Relaxed crystal structures

SrGa2Bi2 (P63/mmc), relaxed in r2SCAN:
{"group": "P6_3/mmc", "cell": {"a": 4.481, "c": 18.246}, "sites": [["Sr", "2a", 0, 0, 0], ["Bi", "4f", "1/3", "2/3", 0.1229], ["Ga", "4f", "2/3", "1/3", 0.1824]]}

NaGa2Bi2 (P63/mmc), relaxed in r2SCAN:
{"group": "P6_3/mmc", "cell": {"a": 4.324, "c": 18.619}, "sites": [["Na", "2a", 0, 0, 0], ["Bi", "4f", "1/3", "2/3", 0.1209], ["Ga", "4f", "2/3", "1/3", 0.1829]]}

CaGa2Bi2 (R-3m), relaxed in r2SCAN:
{"group": "R-3m", "cell": {"a": 4.437, "c": 26.383}, "sites": [["Ca", "3a", 0, 0, 0], ["Bi", "6c", 0, 0, 0.2549], ["Ga", "6c", 0, 0, 0.4537]]}

Ga2SnBi2 (R3m), relaxed in r2SCAN:
{"group": "R3m", "cell": {"a": 4.523, "c": 111.431}, "sites": [["Sn", "3a", 0, 0, 0], ["Sn", "3a", 0, 0, 0.0256], ["Sn", "3a", 0, 0, 0.7015], ["Sn", "3a", 0, 0, 0.7272], ["Ga", "3a", 0, 0, 0.3992], ["Bi", "3a", 0, 0, 0.4242], ["Ga", "3a", 0, 0, 0.0992], ["Bi", "3a", 0, 0, 0.124], ["Ga", "3a", 0, 0, 0.7988], ["Bi", "3a", 0, 0, 0.8236], ["Ga", "3a", 0, 0, 0.4983], ["Bi", "3a", 0, 0, 0.5231], ["Ga", "3a", 0, 0, 0.1977], ["Bi", "3a", 0, 0, 0.2225], ["Ga", "3a", 0, 0, 0.8971], ["Bi", "3a", 0, 0, 0.922], ["Ga", "3a", 0, 0, 0.5966], ["Bi", "3a", 0, 0, 0.6216], ["Ga", "3a", 0, 0, 0.296], ["Bi", "3a", 0, 0, 0.3213]]}

Ga2SnBi2 (R-3m), relaxed in r2SCAN:
{"group": "R-3m", "cell": {"a": 4.538, "c": 110.681}, "sites": [["Sn", "6c", 0, 0, 0.3382], ["Ga", "6c", 0, 0, 0.3622], ["Bi", "6c", 0, 0, 0.0372], ["Ga", "6c", 0, 0, 0.0619], ["Bi", "6c", 0, 0, 0.7367], ["Ga", "6c", 0, 0, 0.7615], ["Bi", "6c", 0, 0, 0.4362], ["Ga", "6c", 0, 0, 0.461], ["Bi", "6c", 0, 0, 0.1357], ["Sn", "6c", 0, 0, 0.1622]]}
